Relaxed structures: Au8Al3 with Ag on 16 of 32 Au sites and In on 4 of 12 Al sites

The cell and atoms relaxed within their starting symmetry. The learned potential PET-MAD chose the sites of any additives.

The crystal (Ag16Al8Au16In4), relaxed in r2SCAN:
44
Lattice="7.801 -0.0058 -0.007 3.8956 6.7918 -0.0147 3.8855 2.235 14.5056" pbc="T T T"
Al 7.711 4.502 0.409
Au 6.373 2.178 0.635
Au 10.37 4.412 0.626
Al 11.691 6.717 0.56
Au 6.544 6.87 0.554
Ag 8.785 2.491 2.134
Ag 5.497 4.646 2.137
Ag 9.051 6.474 2.117
Au 3.795 2.146 2.201
Au 11.832 6.805 3.237
In 6.291 2.281 3.624
In 10.478 4.367 3.608
Al 6.582 7 3.649
Au 7.715 4.695 4
Ag 8.816 2.145 5.097
Au 3.851 2.206 5.067
Ag 5.103 4.816 5.131
Ag 9.473 6.671 5.087
Au 6.473 6.864 6.497
Au 6.411 2.309 6.648
Au 10.471 4.4 6.71
Al 7.827 4.551 6.658
Al 11.646 6.787 6.816
Al 3.937 2.155 7.623
Au 9.075 6.611 7.93
Ag 8.925 2.259 7.975
Ag 5.388 4.654 8.015
Au 11.61 6.624 9.411
Ag 6.65 6.993 9.409
Ag 6.052 2.328 9.531
Au 10.925 3.579 9.612
Ag 7.955 4.481 9.573
In 8.963 2.005 10.89
Al 5.043 4.727 10.862
In 9.171 6.778 10.868
Ag 4.068 2.285 12.101
Au 6.897 3.405 12.071
Ag 6.67 6.45 12.244
Ag 9.929 4.4 12.251
Au 11.646 6.661 12.323
Ag 13.085 8.862 13.732
Ag 12.755 4.413 13.798
Au 9.064 6.941 13.781
Al 7.815 4.578 14.158
